Relaxed structures: amorphous SiO2/HfO2 with an oxide layer of 75% Ba and 25% Tl

Each slab has the added oxide between SiO2 below and HfO2 above. Learned potentials melted, quenched and relaxed it. DFT then relaxed only its middle, for up to 12 steps.

A slab (Ba6Hf24O103Si24Tl2), relaxed in r2SCAN:
159
Lattice="10.5 0 0 0 10.5 0 0 0 30" pbc="T T F"
O 0.076 7.246 5.471
O 2.615 6.814 5.647
O 7.717 6.801 6
O 5.443 2.107 6.138
O 3.907 4.44 6.051
O 1.752 9.341 6.113
O 6.523 4.466 6.189
Si 1.427 7.761 6.223
O 3.986 0.092 6.297
O 5.176 6.732 6.289
Si 9.23 7.217 6.4
Si 3.738 6.014 6.479
O 6.92 10.473 6.483
Si 5.208 3.607 6.615
O 9.103 8.836 6.586
Si 5.449 0.635 6.817
Si 6.545 5.991 6.756
Si 2.524 10.424 7.045
O 1.488 1.186 7.27
Si 8.323 10.082 7.254
O 9.539 5.99 7.444
O 9.348 0.839 7.456
O 10.342 3.313 7.484
O 1.266 7.563 7.839
Si 0.108 1.765 7.965
O 3.376 6.123 8.064
O 5.057 3.62 8.231
Si 10.142 4.735 8.265
O 5.37 0.556 8.436
O 6.45 5.825 8.407
O 2.964 9.984 8.563
O 7.96 9.428 8.68
Si 2.001 6.512 8.835
O 1.083 5.178 8.875
Si 5.653 4.68 9.294
Si 4.172 0.146 9.442
O 0.232 1.646 9.556
O 9.214 4.541 9.587
O 6.716 3.657 10.023
O 2.417 7.215 10.248
Si 8.027 8.833 10.155
O 3.931 1.508 10.289
O 4.665 5.096 10.504
O 9.263 7.807 10.514
O 6.651 8.108 10.499
O 4.176 9.465 10.535
Si 9.627 4.404 11.134
Si 0.373 1.92 11.153
Si 3.398 8.197 11.199
O 0.474 3.557 11.315
O 8.306 9.99 11.263
Si 6.959 3.114 11.496
O 1.771 1.298 11.713
O 4.683 7.331 11.671
O 6.82 1.555 11.801
Si 3.32 1.796 11.774
O 3.291 3.435 11.939
O 8.389 3.734 11.96
Si 4.479 4.519 12.023
O 9.923 5.764 11.951
O 9.739 1.389 12.085
Si 9.169 7.233 12.052
Si 6.177 7.874 12.124
Si 7.343 0.131 12.384
O 5.897 3.855 12.497
O 7.608 6.987 12.461
O 2.536 8.592 12.502
O 6.144 9.521 12.522
O 4.046 1.192 13.042
O 9.967 7.935 13.238
O 4.06 5.435 13.296
Ba 1.599 6.437 13.557
Ba 0.267 10.357 13.666
O 5.725 7.52 13.838
O 7.863 0.198 13.915
Ba 4.335 9.657 14.418
Si 4.794 6.362 14.53
Ba 8.066 4.093 14.639
Tl 4.091 2.717 15.078
O 3.537 7.125 15.205
O 9.5 1.834 15.364
O 5.759 5.391 15.357
Tl 7.901 7.716 15.551
O 1.773 0.929 15.675
O 6.704 2.338 15.841
Hf 7.821 0.748 15.856
Hf 0.581 2.241 16.49
O 6.404 9.736 16.478
O 1.965 3.704 16.735
O 9.726 4.102 16.709
O 9.296 9.896 16.654
Ba 2.246 9.535 17.57
Ba 6.049 4.317 17.67
O 0.464 1.111 18.2
O 7.922 6.163 18.166
O 4.367 0.294 18.342
O 7.627 0.883 18.278
O 0.803 6.083 18.314
O 3.925 5.567 18.358
Hf 2.221 4.55 18.485
Hf 9.513 4.896 18.456
Hf 6.13 9.821 18.455
Hf 9.39 10.135 18.589
O 5.592 7.985 19.073
O 0.221 8.808 19.112
O 8.256 3.563 19.26
O 7.921 8.939 19.307
O 2.782 2.801 19.386
O 0.453 3.724 19.415
O 5.677 2.804 19.735
O 2.703 8.098 19.657
Hf 4.173 6.78 19.91
Hf 7.533 7.048 19.883
Hf 4.2 1.48 19.956
Hf 0.893 1.9 20.032
Hf 7.478 1.984 20.013
Hf 0.917 7.189 19.999
O 9.48 0.886 20.385
O 9.438 6.186 20.373
O 5.994 0.355 20.452
O 2.377 0.559 20.508
O 2.392 5.668 20.493
O 5.988 5.85 20.487
O 0.697 1.768 22.12
O 4.188 1.768 22.12
O 7.694 1.763 22.118
O 0.701 7.015 22.101
O 4.184 7.016 22.102
O 7.694 7.01 22.099
O 0.696 4.486 22.313
O 4.196 4.487 22.313
O 7.695 4.481 22.304
O 0.698 9.74 22.303
O 4.194 9.74 22.303
O 7.696 9.736 22.297
Hf 2.446 0.359 22.601
Hf 5.946 0.353 22.595
Hf 9.447 0.353 22.596
Hf 2.445 5.603 22.592
Hf 5.946 5.598 22.587
Hf 9.446 5.597 22.587
Hf 0.695 3.016 23.707
Hf 4.195 3.017 23.707
Hf 7.695 3.014 23.703
Hf 0.697 8.263 23.688
Hf 4.194 8.265 23.689
Hf 7.696 8.262 23.683
O 2.445 1.721 24.083
O 5.946 1.718 24.073
O 9.445 1.716 24.075
O 2.446 4.165 24.126
O 5.949 4.163 24.126
O 9.442 4.161 24.125
O 2.444 6.971 24.066
O 5.944 6.969 24.053
O 9.447 6.966 24.055
O 2.446 9.413 24.12
O 5.948 9.409 24.115
O 9.444 9.406 24.113

A slab (Ba6Hf24O103Si24Tl2), relaxed in r2SCAN:
159
Lattice="10.5 0 0 0 10.5 0 0 0 30" pbc="T T F"
O 3.287 2.171 5.429
O 3.533 9.895 5.373
O 1.272 0.677 5.462
O 3.229 7.18 5.722
O 9.991 2.781 5.816
O 2.45 4.68 5.939
Si 2.821 0.724 5.976
O 5.011 3.895 6.116
O 9.232 0.253 6.165
Si 0.002 1.269 6.223
O 7.404 2.807 6.272
Si 3.462 3.5 6.335
Si 3.416 8.642 6.403
Si 2.376 6.126 6.633
Si 8.826 3.444 6.743
O 8.62 5.064 6.842
O 0.836 6.633 6.795
Si 6.089 3.212 7.12
O 1.993 8.897 7.199
O 4.726 8.61 7.336
O 7.237 9.408 7.29
O 6.768 6.92 7.536
Si 8.752 9.887 7.464
O 3.221 0.674 7.582
O 9.786 8.64 7.637
Si 0.744 7.982 7.726
O 0.48 1.343 7.782
O 5.498 1.942 7.942
O 3.233 3.182 7.935
Si 7.53 5.58 7.958
Si 6.188 8.374 7.954
O 3.021 6.167 8.148
O 6.457 4.384 8.171
O 9.069 2.975 8.285
Si 3.953 1.817 8.484
O 8.807 0.345 8.784
Si 9.789 1.639 8.842
O 8.418 5.733 9.349
O 1.149 7.617 9.269
O 0.603 5.237 9.463
Si 1.999 6.159 9.467
O 6.1 8.793 9.501
O 3.858 1.625 10.042
O 10.303 1.742 10.346
Si 9.714 5.418 10.311
O 3.591 8.232 10.341
O 2.821 5.621 10.712
Ba 1.801 9.863 10.652
Si 5.04 8.651 10.802
O 9.522 4.066 11.216
O 9.765 6.599 11.424
O 4.831 10.207 11.455
Si 4.363 1.235 11.559
Si 9.717 2.532 11.675
O 5.956 7.898 11.85
O 8.238 1.987 12.032
O 5.565 2.165 12.078
O 2.926 1.351 12.34
Si 2.705 5.357 12.33
O 0.342 8.813 12.327
Ba 8.029 9.364 12.39
O 2.099 3.85 12.511
Si 0.166 7.253 12.679
O 0.303 2.068 12.778
O 1.54 6.404 12.808
Si 6.906 2.005 13.05
O 4.055 5.499 13.106
Si 1.89 2.399 13.173
Ba 6.497 5.867 13.236
O 6.944 0.637 13.818
O 6.929 3.355 13.934
O 9.859 7.122 14.08
O 7.485 7.914 14.476
O 2.14 2.118 14.711
Tl 3.727 7.659 14.816
Si 8.877 7.821 15.204
O 9.393 9.314 15.53
Si 7.029 3.56 15.626
O 8.675 3.712 15.817
O 6.213 4.982 15.883
Ba 1.123 10.309 15.917
O 4.745 9.575 16.197
O 6.273 2.341 16.321
Ba 7.09 10.439 16.372
O 8.881 6.807 16.455
Ba 3.693 3.119 16.565
O 0.943 5.344 16.873
O 2.315 8.34 17.006
Hf 9.495 5.01 17.067
O 3.842 6.016 17.094
Hf 5.793 5.769 17.788
Hf 3.9 9.267 17.832
O 2.831 0.568 18.022
Hf 2.077 6.465 18.047
O 7.732 5.043 18.138
O 4.913 4.167 18.528
O 5.46 7.758 18.468
O 9.848 3.966 18.851
O 5.085 0.416 19.133
O 0.464 7.375 19.155
Tl 8.394 8.085 19.264
O 8.335 0.611 19.512
O 3.024 7.833 19.52
O 1.979 5.053 19.569
Hf 3.063 0.821 20.022
Hf 8.078 4.345 20.029
O 1.357 10.128 20.02
O 6.453 5.687 20.13
O 1.312 2.117 20.163
O 6.666 2.897 20.448
Hf 0.586 4.034 20.439
Hf 6.533 0.635 20.458
Hf 10.146 0.768 20.469
Hf 4.991 4.174 20.485
Hf 4.99 7.796 20.469
Hf 1.197 8.253 20.637
O 6.527 9.189 20.717
O 3.963 2.431 20.935
O 9.384 2.613 21.034
O 9.425 5.534 20.956
O 4.133 5.971 21.048
O 9.761 9.348 21.048
O 3.848 9.565 21.019
O 0.177 0.693 22.613
O 5.425 0.702 22.599
O 0.178 4.194 22.616
O 5.426 4.2 22.6
O 0.178 7.696 22.616
O 5.427 7.701 22.596
O 2.898 0.697 22.795
O 8.15 0.706 22.806
O 2.901 4.2 22.798
O 8.152 4.202 22.805
O 2.898 7.699 22.793
O 8.154 7.704 22.805
Hf 4.017 2.449 23.081
Hf 9.268 2.452 23.1
Hf 4.016 5.951 23.08
Hf 9.269 5.952 23.101
Hf 4.016 9.449 23.078
Hf 9.268 9.455 23.099
Hf 1.436 0.695 24.193
Hf 6.677 0.705 24.188
Hf 1.438 4.196 24.195
Hf 6.678 4.203 24.188
Hf 1.436 7.697 24.195
Hf 6.678 7.704 24.185
O 0.146 2.446 24.569
O 2.588 2.446 24.612
O 5.387 2.456 24.556
O 7.829 2.456 24.622
O 0.141 5.945 24.573
O 2.584 5.951 24.613
O 5.386 5.957 24.554
O 7.826 5.954 24.617
O 2.585 9.444 24.613
O 0.141 9.453 24.572
O 5.386 9.454 24.552
O 7.826 9.456 24.618

A slab (Ba6Hf24O103Si24Tl2), relaxed in r2SCAN:
159
Lattice="10.5 0 0 0 10.5 0 0 0 29" pbc="T T F"
O 6.418 1.572 5.095
O 6.151 4.342 5.121
O 4.098 6.416 5.096
O 1.29 6.825 5.14
O 9.166 7.465 5.24
O 8.534 3.008 5.268
O 7.341 9.453 5.402
O 0.769 2.7 5.667
Si 6.956 3.012 5.664
O 10.021 4.987 5.73
Si 5.498 5.743 5.728
O 6.619 6.899 5.672
O 4.811 10.078 5.66
Si 2.75 7.057 5.835
Si 6.309 0.128 5.854
Si 10.364 6.546 5.87
Si 7.791 7.989 5.955
O 2.642 0.963 6.125
Si 9.867 3.431 6.075
O 2.774 8.665 6.066
Si 3.431 10.082 6.489
Si 2.055 2.389 6.623
O 3.116 3.634 6.643
O 5.06 5.32 7.235
O 2.64 6.227 7.229
O 6.863 2.955 7.297
O 6.517 0.387 7.439
O 10.346 6.828 7.481
O 9.66 3.035 7.65
Si 3.524 4.917 7.588
O 8.091 8.083 7.562
O 3.594 10.123 8.095
O 1.585 2.335 8.181
Si 6.589 1.735 8.325
Si 9.029 7.041 8.401
O 8.13 5.674 8.575
Si 0.111 2.432 8.834
Tl 5.639 7.77 8.985
O 5.237 1.853 9.201
O 3.408 4.648 9.155
O 10.178 0.917 9.259
O 7.74 1.602 9.38
Si 3.188 10.075 9.622
O 5.96 4.569 9.756
O 9.481 7.585 9.868
O 1.928 9.149 9.899
Si 7.37 5.362 10.027
Si 8.841 0.762 10.188
O 3.007 1.107 10.178
O 0.046 3.326 10.208
Si 4.473 4.688 10.383
O 4.444 9.464 10.514
O 8.386 9.782 10.52
Si 4.429 1.814 10.586
O 6.967 6.734 10.704
O 8.239 4.332 10.953
O 4.229 3.287 11.18
Si 9.181 8.508 11.235
Si 9.382 3.288 11.401
O 4.26 5.933 11.364
O 8.996 1.704 11.485
Si 1.67 8.768 11.48
O 1.996 7.24 11.736
O 0.141 9.168 11.723
O 4.857 0.995 11.932
Si 4.372 9.901 12.137
O 2.702 9.76 12.364
Si 2.994 6.153 12.506
O 2.263 4.762 12.629
O 8.522 8.042 12.578
Ba 1.978 2.348 12.675
O 9.849 3.539 12.913
O 5.223 9.251 13.25
Ba 6.319 6.891 13.361
O 3.636 6.825 13.789
O 8.571 1.484 14.294
Si 9.564 2.712 14.405
Ba 6.049 1.874 14.639
Tl 0.743 5.658 14.722
O 3.364 1.908 14.763
O 0.566 2.276 14.784
Ba 8.901 9.303 15.114
O 8.998 3.895 15.366
O 7.882 6.874 15.474
Ba 3.155 8.857 15.503
O 6.18 4.433 15.899
O 6.492 10.188 15.957
O 0.858 7.798 16.101
Hf 2.096 2.222 16.198
Hf 7.978 5.235 16.391
O 1.593 0.342 16.674
O 1.489 4.125 16.652
O 6.21 2.097 17.514
Hf 5.835 0.156 17.681
O 3.657 2.549 17.664
Hf 5.37 3.992 17.673
O 4.237 5.578 17.826
O 9.58 5.776 17.808
O 4.225 9.486 17.789
Hf 0.416 7.52 17.94
O 9.657 9.218 17.912
O 0.197 2.22 18.113
O 7.211 4.743 18.37
Hf 0.62 0.244 18.45
Hf 0.649 4.208 18.453
O 1.612 6.101 18.75
O 1.663 8.858 18.781
O 7.231 10.338 18.965
Ba 8.184 2.235 19.289
O 7.332 7.477 19.52
O 2.157 0.661 19.649
Hf 3.409 2.23 19.649
Hf 3.383 5.666 19.56
Hf 8.457 5.884 19.647
Hf 3.418 9.355 19.589
O 2.144 3.83 19.718
Hf 8.532 9.074 19.662
O 4.746 3.919 19.947
O 4.676 0.548 20.024
O 9.742 4.219 20.036
O 9.877 7.409 20.02
O 9.817 0.261 20.085
O 4.16 7.5 20.07
O 3.402 2.232 21.74
O 8.652 2.232 21.743
O 3.402 5.734 21.741
O 8.652 5.733 21.743
O 3.403 9.232 21.74
O 8.652 9.23 21.742
O 0.679 2.229 21.943
O 5.931 2.231 21.938
O 0.68 5.729 21.941
O 5.931 5.731 21.937
O 0.68 9.23 21.94
O 5.93 9.232 21.937
Hf 4.819 0.482 22.225
Hf 10.069 0.477 22.227
Hf 4.819 3.982 22.223
Hf 10.068 3.979 22.229
Hf 4.818 7.481 22.223
Hf 10.068 7.479 22.228
Hf 2.155 2.229 23.328
Hf 7.404 2.23 23.328
Hf 2.156 5.728 23.328
Hf 7.405 5.73 23.328
Hf 2.157 9.228 23.327
Hf 7.404 9.23 23.327
O 3.452 0.481 23.697
O 6.259 0.482 23.75
O 8.701 0.48 23.7
O 3.451 3.981 23.696
O 8.7 3.982 23.701
O 3.452 7.481 23.699
O 6.26 7.482 23.749
O 8.701 7.481 23.702
O 1.01 0.478 23.753
O 1.01 3.979 23.756
O 6.259 3.982 23.751
O 1.012 7.479 23.752

A slab (Ba6Hf24O103Si24Tl2), relaxed in r2SCAN:
159
Lattice="10.5 0 0 0 10.5 0 0 0 29" pbc="T T F"
O 2.559 4.74 5.042
O 5.259 4.156 5.112
O 4.433 6.752 5.056
O 10.474 4.151 5.379
Si 4.066 5.213 5.49
O 2.59 8.597 5.489
O 5.955 1.586 5.597
O 5.133 9.379 5.552
O 7.864 3.404 5.79
O 10.284 9.016 5.767
Si 4.122 8.143 5.895
Si 6.244 3.152 5.976
Si 1.242 4.993 5.994
O 0.971 6.608 6.025
O 7.634 10.082 6.053
Si 6.064 0.06 6.21
Si 1.165 8.214 6.196
Si 9.262 3.897 6.454
Si 8.955 9.348 6.692
O 3.843 5.244 7.089
O 9.126 5.378 7.096
O 8.441 7.936 7.266
O 5.896 3.523 7.522
O 1.379 4.453 7.545
O 4.256 7.725 7.493
O 5.434 0.229 7.71
O 9.848 2.943 7.669
O 1.408 8.662 7.729
O 6.817 6.023 7.87
Si 8.358 6.497 7.946
O 9.446 10.3 7.906
Si 3.867 6.323 8.283
Si 0.545 3.571 8.643
Si 6.134 4.733 8.583
O 7.222 9.648 9.138
O 2.601 6.649 9.167
Si 1.688 8.016 9.173
Si 5.797 10.411 9.236
O 4.874 5.559 9.282
Si 8.803 10.179 9.437
O 1.333 2.485 9.515
O 8.598 6.37 9.544
O 0.315 7.317 9.501
O 0.017 4.667 9.724
O 6.841 4.174 9.916
O 8.545 1.204 10.036
O 4.833 9.352 9.978
O 5.939 1.22 10.182
Si 10.066 6.121 10.2
O 2.333 8.973 10.284
O 9.306 9.157 10.5
Ba 6.831 7.643 10.946
Si 7.306 1.326 11.081
Si 1.252 2.171 11.142
Si 3.734 8.953 11.154
O 0.518 0.712 11.283
Si 6.609 4.183 11.584
O 2.809 1.978 11.66
O 10.23 6.306 11.793
O 4.2 7.564 11.775
O 7.308 2.688 11.951
O 0.647 3.334 12.02
O 7.31 10.482 12.039
O 5.12 4.344 12.103
Ba 2.793 5.102 12.122
O 7.497 5.344 12.264
O 3.73 10.111 12.282
O 0.711 8.74 12.591
Si 0.419 10.343 12.639
Si 3.118 0.984 12.921
Si 10.21 7.502 12.929
O 8.682 8.12 12.944
Si 8.116 9.679 13.232
O 9.503 0.049 13.456
O 1.629 0.478 13.546
Ba 9.326 3.936 13.734
O 3.902 1.546 14.168
Ba 5.683 6.375 14.236
O 0.212 6.76 14.254
O 7.027 9.392 14.349
O 3.191 5.738 14.693
Tl 6.455 1.205 15.136
O 0.877 4.163 15.419
O 6.378 4.437 15.6
Hf 1.546 6.084 15.763
Ba 2.761 10.12 15.92
Ba 3.958 3.438 16.153
O 8.983 3.367 16.216
Tl 8.534 8.488 16.23
O 5.012 0.022 16.77
O 2.433 7.693 16.783
Hf 0.328 3.338 17.171
Hf 7.398 4.132 17.214
O 0.09 6.9 17.217
O 1.884 1.908 17.282
O 2.022 4.934 17.503
O 7.627 6.229 17.575
O 6.214 2.264 17.812
O 7.725 9.92 18.074
O 9.595 1.776 18.218
O 5.536 4.714 18.302
O 9.611 4.544 18.424
Hf 1.458 8.017 18.474
O 2.117 9.9 18.487
Hf 5.781 10.259 18.473
O 5.42 8.311 18.57
Hf 9.327 6.5 18.78
O 10.026 8.583 18.977
Hf 5.911 6.518 19.131
Hf 2.297 1.397 19.171
O 3.593 3.201 19.27
Hf 9.258 10.468 19.255
Hf 5.645 2.942 19.521
O 0.994 3.275 19.462
Hf 2.415 4.815 19.458
O 7.54 3.727 19.576
O 4.443 0.94 19.745
Hf 9.333 2.978 19.823
O 0.881 6.357 19.795
O 3.996 6.131 19.92
O 0.524 0.853 20.046
O 7.697 6.596 20.04
O 7.826 1.15 20.053
O 2.405 4.782 21.592
O 5.907 4.782 21.593
O 9.408 4.782 21.591
O 2.407 10.031 21.594
O 5.905 10.032 21.594
O 9.408 10.031 21.594
O 2.407 2.057 21.786
O 5.907 2.057 21.788
O 9.404 2.057 21.786
O 2.406 7.309 21.784
O 5.906 7.308 21.787
O 9.406 7.308 21.786
Hf 0.655 0.942 22.076
Hf 4.156 0.942 22.077
Hf 7.655 0.943 22.077
Hf 0.655 6.192 22.075
Hf 4.155 6.193 22.075
Hf 7.655 6.193 22.075
Hf 2.407 3.528 23.175
Hf 5.907 3.529 23.176
Hf 9.406 3.529 23.175
Hf 2.406 8.778 23.176
Hf 5.907 8.779 23.177
Hf 9.407 8.778 23.177
O 0.655 4.823 23.549
O 4.155 4.822 23.549
O 7.658 4.822 23.549
O 0.655 2.381 23.599
O 4.156 2.381 23.602
O 7.655 2.38 23.604
O 0.656 7.63 23.6
O 4.155 7.63 23.601
O 7.657 7.63 23.603
O 0.657 10.073 23.551
O 4.156 10.072 23.552
O 7.656 10.071 23.551

A slab (Ba6Hf24O103Si24Tl2), relaxed in r2SCAN:
159
Lattice="10.5 0 0 0 10.5 0 0 0 29" pbc="T T F"
O 8.712 0.802 5.005
O 0.924 1.578 5.119
O 3.571 0.845 5.172
O 9.361 3.34 5.247
O 3.072 6.178 5.161
O 2.744 3.464 5.261
O 8.337 8.736 5.446
O 6.132 10.405 5.403
Si 9.87 1.815 5.584
O 0.664 5.128 5.568
O 4.128 8.732 5.631
Si 2.43 1.911 5.689
O 8.807 6.131 5.656
Si 7.721 10.218 5.748
Si 2.249 4.91 5.809
Si 4.583 10.281 5.93
Si 9.651 4.77 5.99
Si 3.612 7.319 6.217
Si 8.448 7.494 6.487
O 4.711 6.505 7.095
O 9.931 1.533 7.188
O 7.008 7.413 7.18
O 2.352 7.602 7.226
O 2.51 1.845 7.316
O 2.392 4.998 7.434
O 7.852 10.403 7.361
O 4.439 0.126 7.533
O 9.295 4.494 7.563
O 9.434 7.773 7.764
O 7.606 2.42 7.857
O 6.715 4.896 7.945
Si 8.604 1.15 8.042
Si 6.062 6.389 7.955
Si 3.667 1.329 8.334
Si 7.96 3.932 8.316
Si 2.115 6.365 8.265
O 4.771 2.489 8.71
O 0.625 6.313 8.899
Si 9.917 7.31 9.226
O 8.78 0.707 9.537
O 5.764 6.913 9.462
O 3.011 6.489 9.593
Ba 7.053 9.211 9.588
O 3.326 0.671 9.787
O 8.53 6.751 9.836
O 8.223 3.969 9.922
O 2.753 3.507 10.013
Si 4.357 3.244 10.095
O 10.377 8.482 10.248
O 5.131 4.604 10.27
O 0.184 3.826 10.576
Si 5.479 6.043 10.845
O 5.571 10.288 11.135
Si 4.299 0.693 11.17
Si 1.657 3.793 11.169
Si 2.766 6.603 11.207
O 4.718 2.279 11.331
Si 9.202 4.037 11.261
O 0.931 0.035 11.351
Si 8.226 6.71 11.495
O 2.01 7.964 11.571
Si 0.697 8.924 11.6
O 6.794 5.969 11.714
O 4.298 6.687 11.731
O 2.066 5.253 11.808
O 9.299 5.571 11.928
O 8.148 8.19 12.003
Ba 8.3 0.634 12.062
O 1.733 2.571 12.251
O 3.274 0.431 12.42
Si 1.737 0.956 12.434
O 8.854 3.016 12.405
O 0.113 8.846 13.107
O 1.121 0.618 13.873
O 9.077 0.075 14.423
Si 0.037 9.959 14.427
Tl 6.353 0.305 14.666
Tl 3.699 7.537 15.111
Ba 8.882 7.306 15.183
Ba 8.734 3.083 15.482
Ba 2.41 4.331 15.632
O 7.518 5.364 15.664
Ba 2.956 0.48 15.796
O 4.662 5.568 15.796
O 5.243 9.245 15.824
O 0.584 9.262 15.755
O 0.115 5.519 15.938
O 0.914 2.341 16.234
O 6.815 1.181 16.678
Hf 6.184 5.63 17.011
O 6.93 7.519 17.403
O 4.006 3.171 17.513
O 4.219 7.543 17.714
O 9.522 7.506 17.75
O 1.707 0.23 17.846
O 6.704 3.803 17.758
Hf 5.533 9.003 17.8
O 4.454 0.319 17.915
O 9.69 0.38 17.889
O 9.494 3.728 17.879
Hf 0.112 5.63 17.883
Hf 5.667 2.083 18.035
Hf 0.458 2.073 18.116
O 1.499 7.149 18.169
Hf 0.451 9.071 18.193
O 1.598 4.331 18.258
O 7.126 9.335 19.142
O 7.098 5.723 19.236
Hf 8.14 7.436 19.236
Hf 3.181 3.703 19.307
Hf 8.126 3.911 19.347
Hf 3.049 0.311 19.416
Hf 8.401 0.409 19.423
O 7.137 1.986 19.448
Hf 3.121 7.419 19.364
O 1.92 2.064 19.53
O 1.863 9.108 19.666
O 3.961 5.558 19.758
O 9.579 5.634 19.76
O 4.411 9.053 19.807
O 9.642 9.094 19.817
O 4.447 2.074 19.862
O 9.642 2.104 19.877
O 3.185 0.345 21.488
O 8.437 0.339 21.487
O 3.185 3.832 21.479
O 8.44 3.85 21.479
O 3.191 7.321 21.485
O 8.443 7.35 21.477
O 0.464 0.341 21.693
O 5.709 0.342 21.682
O 0.462 3.843 21.68
O 5.714 3.841 21.666
O 0.47 7.344 21.677
O 5.716 7.338 21.668
Hf 4.593 2.093 21.969
Hf 9.851 2.093 21.971
Hf 4.595 5.588 21.963
Hf 9.85 5.596 21.964
Hf 4.602 9.087 21.966
Hf 9.85 9.091 21.976
Hf 1.935 0.339 23.076
Hf 7.182 0.343 23.067
Hf 1.934 3.839 23.068
Hf 7.179 3.845 23.059
Hf 1.934 7.335 23.07
Hf 7.184 7.341 23.059
O 3.224 2.092 23.445
O 8.47 2.1 23.433
O 3.224 5.579 23.439
O 8.471 5.6 23.43
O 3.226 9.083 23.433
O 8.474 9.092 23.442
O 0.783 2.094 23.501
O 6.031 2.098 23.492
O 0.781 5.594 23.497
O 6.029 5.592 23.488
O 0.785 9.086 23.506
O 6.035 9.089 23.491

A slab (Ba6Hf24O103Si24Tl2), relaxed in r2SCAN:
159
Lattice="10.5 0 0 0 10.5 0 0 0 30" pbc="T T F"
O 4.519 5.859 5.397
O 6.736 7.377 5.536
O 4.384 8.617 5.499
O 4.951 3.143 5.732
O 5.227 0.574 5.934
O 8.844 5.83 5.875
Si 5.155 7.275 5.92
O 8.979 3.137 6.073
O 2.621 10.382 6.186
O 0.638 4.596 6.331
Si 4.517 4.554 6.388
Si 4.161 9.939 6.406
Si 8.043 7.101 6.471
O 9.036 8.365 6.533
O 8.569 0.456 6.58
O 1.422 2.11 6.641
Si 9.541 4.578 6.59
Si 5.426 1.963 6.749
Si 8.461 1.982 7.095
O 3.075 4.313 7.082
Si 1.598 0.597 7.222
Si 1.624 3.633 7.195
O 6.899 2.22 7.314
Si 9.264 9.726 7.37
O 0.322 10.137 7.414
O 5.689 4.797 7.495
O 5.017 7.252 7.547
O 7.51 6.721 7.969
O 4.37 9.854 8.045
O 4.508 1.939 8.103
O 9.303 4.631 8.224
Si 6.006 6.187 8.268
O 9.339 2.092 8.477
O 2.257 0.732 8.7
O 1.1 3.578 8.748
Tl 0.916 7.011 8.744
O 8.564 9.489 8.837
Si 3.866 0.668 8.886
Si 10.008 3.449 9.109
O 5.591 6.04 9.793
O 4.487 0.575 10.329
Si 9.053 9.354 10.419
O 10.411 10.301 10.489
O 9.587 7.807 10.638
O 9.679 3.643 10.668
Tl 5.487 8.598 10.87
Ba 6.744 1.631 10.978
O 1.309 2.232 10.975
O 1.114 6.167 10.967
Ba 3.673 5.038 11.337
O 7.845 9.807 11.328
Si 0.679 0.798 11.496
Si 0.067 7.072 11.775
Si 0.184 3.079 11.886
O 1.871 0.1 12.295
O 5.11 3.232 12.303
O 10.008 1.601 12.377
O 0.781 8.306 12.519
O 9.683 6.38 12.957
O 3.32 8.543 13.043
O 0.591 3.942 13.107
Si 1.878 9.253 13.182
O 4.99 6.642 13.408
O 6.878 4.701 13.539
O 7.082 2.018 13.637
Si 6.047 3.234 13.594
O 7.481 7.237 14.036
Si 6.335 6.096 14.133
Si 4.068 7.774 14.302
Si 9.066 6.901 14.364
O 1.502 9.629 14.699
O 9.767 8.253 14.856
Ba 9.475 2.72 14.963
O 5.224 3.345 15.017
O 4.982 8.792 15.104
O 3.061 6.983 15.229
Ba 7.217 9.923 15.209
O 9.703 0.235 15.585
O 9.055 5.808 15.573
Si 0.134 9.458 15.611
O 5.968 5.794 15.724
Si 5.457 4.282 16.309
Ba 1.461 5.524 16.396
O 0.291 3.369 16.933
O 7.585 8.015 16.902
O 0.68 8.898 17.027
O 6.828 4.013 17.149
O 4.152 4.242 17.208
Hf 7.794 6.092 17.238
Ba 3.771 8.572 17.529
O 5.847 9.864 18.413
O 6.126 6.67 18.492
O 8.855 4.574 18.556
O 2.021 1.891 18.721
O 9.052 7.026 18.679
O 1.795 7.132 18.656
O 8.959 1.947 18.76
O 5.503 2.201 18.787
Hf 0.258 3.2 18.849
O 1.977 4.444 18.768
O 8.977 9.628 18.799
Hf 3.624 3.19 18.942
Hf 0.141 8.376 18.927
Hf 7.264 8.587 18.961
Hf 7.35 3.155 19.064
O 3.679 10.092 19.908
Hf 5.479 0.559 20.128
O 0.544 9.92 20.125
O 4.014 4.707 20.158
Hf 2.048 5.913 20.213
Hf 9.022 0.576 20.274
Hf 2.092 0.687 20.346
Hf 9.018 5.767 20.316
Hf 5.497 6.057 20.326
O 0.193 4.69 20.398
O 7.1 4.681 20.358
O 7.205 9.993 20.537
O 0.226 1.918 20.723
O 3.751 2.037 20.743
O 7.313 1.965 20.728
O 0.199 7.216 20.712
O 3.787 7.166 20.7
O 7.276 7.294 20.72
O 2.021 0.823 22.4
O 5.513 0.821 22.401
O 9.008 0.821 22.402
O 2.017 6.079 22.375
O 5.51 6.074 22.379
O 9.009 6.076 22.376
O 2.017 3.349 22.585
O 5.513 3.347 22.596
O 9.013 3.346 22.591
O 2.019 8.606 22.573
O 5.522 8.604 22.576
O 9.017 8.604 22.574
Hf 0.266 2.235 22.883
Hf 3.764 2.231 22.887
Hf 7.262 2.233 22.889
Hf 0.268 7.489 22.854
Hf 3.769 7.487 22.855
Hf 7.268 7.486 22.858
Hf 2.016 4.827 23.964
Hf 5.513 4.827 23.971
Hf 9.014 4.827 23.966
Hf 2.02 10.065 23.978
Hf 5.52 10.065 23.98
Hf 9.018 10.065 23.979
O 0.264 6.119 24.325
O 3.762 6.119 24.333
O 7.262 6.119 24.334
O 0.267 0.86 24.353
O 3.766 0.859 24.362
O 7.262 0.861 24.363
O 0.267 3.679 24.4
O 3.761 3.677 24.408
O 7.265 3.68 24.406
O 0.269 8.917 24.392
O 3.771 8.915 24.392
O 7.271 8.916 24.397
